Relaxed structures: P-3m1 Ni2In3(01-11) on Pbcn AlTaO4(010)

3 cells of Ni2In3(01-11) on 4 of AlTaO4(010), with [1-101] along [100]; the film is strained by +3.0% and −3.4% in the plane and +0.5% along its normal. The learned potential PET-MAD placed the film on the substrate, for up to three pairs of terminations. DFT then relaxed up to 6 Å on each side of the interface, with the rest of the substrate held and the rest of the film rigid, and the same atoms of each slab alone.

The interface (32 Al, 36 In, 24 Ni, 128 O and 32 Ta atoms), relaxed in r2SCAN+rVV10:
252
Lattice="8.925 0 0 0 9.4976 0 0 0 48" pbc="T T F"
O 3.284 2.503 6.825
O 7.746 2.503 6.825
O 1.181 4.622 6.824
O 5.643 4.622 6.824
O 3.284 7.251 6.825
O 7.746 7.251 6.825
O 1.181 9.371 6.824
O 5.643 9.371 6.824
Al 0 1.188 7.186
Al 4.463 1.188 7.186
Al 0 5.936 7.186
Al 4.463 5.936 7.186
Ta 2.231 3.562 8.007
Ta 6.694 3.562 8.007
Ta 2.231 8.311 8.007
Ta 6.694 8.311 8.007
O 3.498 0.291 8.367
O 7.96 0.291 8.367
O 0.965 2.085 8.366
O 5.427 2.085 8.366
O 3.498 5.04 8.367
O 7.96 5.04 8.367
O 0.965 6.834 8.366
O 5.427 6.834 8.366
O 3.224 2.721 9.745
O 7.686 2.721 9.745
O 1.238 4.404 9.745
O 5.701 4.404 9.745
O 3.224 7.47 9.745
O 7.686 7.47 9.745
O 1.238 9.152 9.745
O 5.701 9.152 9.745
Ta 4.462 1.187 10.046
Ta 8.924 1.187 10.046
Ta 4.462 5.936 10.046
Ta 8.924 5.936 10.046
Al 2.231 3.561 11.113
Al 6.693 3.561 11.113
Al 2.231 8.31 11.113
Al 6.693 8.31 11.113
O 3.275 0.355 11.253
O 7.737 0.355 11.253
O 1.19 2.018 11.251
O 5.652 2.018 11.251
O 3.275 5.104 11.253
O 7.737 5.104 11.253
O 1.19 6.766 11.251
O 5.652 6.766 11.251
O 3.27 2.737 12.53
O 7.732 2.737 12.53
O 1.193 4.386 12.53
O 5.655 4.386 12.53
O 3.27 7.486 12.53
O 7.732 7.486 12.53
O 1.193 9.134 12.53
O 5.655 9.134 12.53
Al 2.231 1.187 12.618
Al 6.694 1.187 12.618
Al 2.231 5.936 12.618
Al 6.694 5.936 12.618
Ta 0 3.562 13.782
Ta 4.463 3.562 13.782
Ta 0 8.31 13.782
Ta 4.463 8.31 13.782
O 3.242 0.387 13.995
O 7.704 0.387 13.995
O 1.221 1.987 13.995
O 5.683 1.987 13.995
O 3.242 5.136 13.995
O 7.704 5.136 13.995
O 1.221 6.736 13.995
O 5.683 6.736 13.995
O 3.452 2.762 15.409
O 7.915 2.762 15.409
O 1.01 4.362 15.409
O 5.473 4.362 15.409
O 3.452 7.51 15.409
O 7.915 7.51 15.409
O 1.01 9.11 15.409
O 5.473 9.11 15.409
Ta 2.231 1.187 15.623
Ta 6.694 1.187 15.623
Ta 2.231 5.936 15.623
Ta 6.694 5.936 15.623
Al 0 3.562 16.787
Al 4.463 3.562 16.787
Al 0 8.31 16.787
Al 4.463 8.31 16.787
O 3.424 0.363 16.874
O 7.886 0.363 16.874
O 1.039 2.011 16.874
O 5.501 2.011 16.874
O 3.424 5.112 16.874
O 7.886 5.112 16.874
O 1.039 6.76 16.874
O 5.501 6.76 16.874
Al 0 1.187 18.247
Al 4.463 1.187 18.247
O 3.424 2.737 18.16
O 7.886 2.737 18.16
O 1.039 4.386 18.16
O 5.501 4.386 18.16
Al 0 5.936 18.247
Al 4.463 5.936 18.247
O 3.424 7.486 18.16
O 7.886 7.486 18.16
O 1.039 9.134 18.16
O 5.501 9.134 18.16
Ta 2.231 3.562 19.411
Ta 6.694 3.562 19.411
Ta 2.231 8.31 19.411
Ta 6.694 8.31 19.411
O 3.452 0.387 19.625
O 7.915 0.387 19.625
O 1.01 1.987 19.625
O 5.473 1.987 19.625
O 3.452 5.136 19.625
O 7.915 5.136 19.625
O 1.01 6.736 19.625
O 5.473 6.736 19.625
O 3.242 2.762 21.038
O 7.704 2.762 21.038
O 1.221 4.362 21.038
O 5.683 4.362 21.038
O 3.242 7.51 21.038
O 7.704 7.51 21.038
O 1.221 9.11 21.038
O 5.683 9.11 21.038
Ta 0 1.187 21.252
Ta 4.463 1.187 21.252
Ta 0 5.936 21.252
Ta 4.463 5.936 21.252
Al 2.231 3.562 22.416
Al 6.694 3.562 22.416
Al 2.231 8.31 22.416
Al 6.694 8.31 22.416
O 3.27 0.363 22.504
O 7.732 0.363 22.504
O 1.193 2.011 22.504
O 5.655 2.011 22.504
O 3.27 5.112 22.504
O 7.732 5.112 22.504
O 1.193 6.76 22.504
O 5.655 6.76 22.504
O 3.273 2.734 23.781
O 7.742 2.744 23.807
O 1.182 4.376 23.805
O 5.646 4.387 23.782
O 3.265 7.476 23.781
O 7.736 7.485 23.777
O 1.188 9.141 23.776
O 5.657 9.145 23.782
Al 2.229 1.189 23.898
Al 6.703 1.195 23.903
Al 2.221 5.928 23.902
Al 6.693 5.935 23.894
Ta 4.465 3.552 25.009
Ta 0.004 8.309 25
Ta 4.461 8.31 24.998
Ta 0.004 3.558 25.07
O 3.238 0.358 25.241
O 5.678 6.764 25.237
O 7.692 0.379 25.286
O 1.239 2 25.273
O 5.706 2.018 25.275
O 3.204 5.104 25.287
O 7.688 5.115 25.256
O 1.223 6.755 25.266
O 7.947 7.454 26.637
O 3.535 2.673 26.679
O 7.975 2.694 26.734
O 0.938 4.43 26.733
O 5.405 4.443 26.651
O 3.498 7.43 26.676
O 0.964 9.146 26.669
O 5.416 9.195 26.673
Ta 2.241 1.168 26.95
Ta 2.223 5.922 26.95
Ta 6.697 5.93 26.931
Ta 6.71 1.194 26.956
Al 4.455 3.6 27.908
Al 4.497 8.276 27.917
Al 8.883 8.305 27.889
O 1.223 2.149 28.101
Al 0.005 3.545 28.105
O 7.721 4.971 28.123
O 3.275 0.121 28.2
O 7.734 0.167 28.165
O 5.666 2.273 28.222
O 3.264 4.929 28.156
O 1.117 6.944 28.222
O 5.676 6.941 28.187
In 0.61 5.913 30.244
In 6.632 2.794 30.257
In 3.571 9.198 30.436
Ni 0.189 3.281 30.596
Ni 3.222 6.4 30.742
In 5.728 6.893 30.651
Ni 6.168 9.482 30.732
In 8.651 0.673 30.909
In 2.66 3.786 30.893
Ni 5.011 4.504 31.585
Ni 7.977 7.672 31.6
Ni 2.03 1.368 31.765
In 4.678 1.775 32.065
In 7.588 4.906 32.093
In 1.616 8.015 32.061
In 0.524 2.849 33.203
In 3.523 5.957 33.212
In 6.502 9.129 33.22
Ni 0.179 0.046 33.6
Ni 3.134 3.197 33.608
Ni 6.094 6.402 33.567
In 5.567 3.842 34.135
In 8.536 6.998 34.135
In 2.607 0.656 34.164
Ni 5.04 1.281 34.777
Ni 7.996 4.444 34.797
Ni 2.043 7.591 34.775
In 7.65 1.651 35.136
In 1.694 4.814 35.142
In 4.661 7.979 35.134
In 3.518 2.796 36.273
In 6.493 5.962 36.273
In 0.543 9.128 36.273
Ni 3.157 0.006 36.62
Ni 6.132 3.172 36.62
Ni 0.182 6.338 36.62
In 5.585 0.617 37.25
In 8.56 3.782 37.25
In 2.61 6.948 37.25
Ni 8.04 1.208 37.823
Ni 2.09 4.374 37.823
Ni 5.064 7.54 37.823
In 1.711 1.61 38.187
In 4.686 4.776 38.187
In 7.661 7.942 38.187
In 6.546 2.698 39.331
In 0.596 5.863 39.331
In 3.571 9.029 39.331
Ni 0.228 3.087 39.729
Ni 3.203 6.253 39.729
Ni 6.178 9.419 39.729
In 8.492 0.636 40.56
In 2.542 3.802 40.56
In 5.516 6.968 40.56
Ni 2.072 1.172 40.7
Ni 5.047 4.338 40.7
Ni 8.022 7.504 40.7
In 4.588 1.645 41.197
In 7.563 4.811 41.197
In 1.613 7.977 41.197

The strained slab of P-3m1 Ni2In3(01-11) alone (36 In and 24 Ni atoms), relaxed in r2SCAN+rVV10:
60
Lattice="8.925 0 0 0 9.4976 0 0 0 24" pbc="T T F"
In 6.574 2.76 6.547
In 0.624 5.926 6.547
In 3.599 9.092 6.547
Ni 6.128 0.053 6.991
Ni 0.178 3.219 6.991
Ni 3.153 6.385 6.991
In 8.622 0.61 7.142
In 2.672 3.776 7.142
In 5.647 6.941 7.142
Ni 2.008 1.325 7.976
Ni 4.983 4.491 7.976
Ni 7.958 7.657 7.976
In 4.604 1.72 8.355
In 7.579 4.886 8.355
In 1.629 8.052 8.355
In 0.516 2.806 9.502
In 3.491 5.972 9.502
In 6.466 9.138 9.502
Ni 0.146 0.033 9.878
Ni 3.121 3.199 9.878
Ni 6.096 6.365 9.878
In 2.589 0.641 10.439
In 5.564 3.807 10.439
In 8.539 6.973 10.439
Ni 5.016 1.254 11.092
Ni 7.991 4.42 11.092
Ni 2.041 7.586 11.092
In 7.636 1.623 11.437
In 1.686 4.789 11.437
In 4.661 7.955 11.437
In 3.511 2.768 12.571
In 6.486 5.934 12.571
In 0.536 9.1 12.571
Ni 6.125 3.144 12.919
Ni 0.175 6.31 12.919
Ni 3.15 9.475 12.919
In 5.579 0.589 13.548
In 8.553 3.754 13.548
In 2.603 6.92 13.548
Ni 8.033 1.18 14.121
Ni 2.083 4.346 14.121
Ni 5.058 7.512 14.121
In 1.704 1.582 14.486
In 4.679 4.748 14.486
In 7.654 7.914 14.486
In 6.539 2.669 15.629
In 0.589 5.835 15.629
In 3.564 9.001 15.629
Ni 0.221 3.059 16.027
Ni 3.196 6.225 16.027
Ni 6.171 9.391 16.027
In 8.485 0.608 16.858
In 2.535 3.774 16.858
In 5.51 6.939 16.858
Ni 2.065 1.144 16.999
Ni 5.04 4.31 16.999
Ni 8.015 7.476 16.999
In 4.581 1.617 17.495
In 7.556 4.783 17.495
In 1.606 7.949 17.495
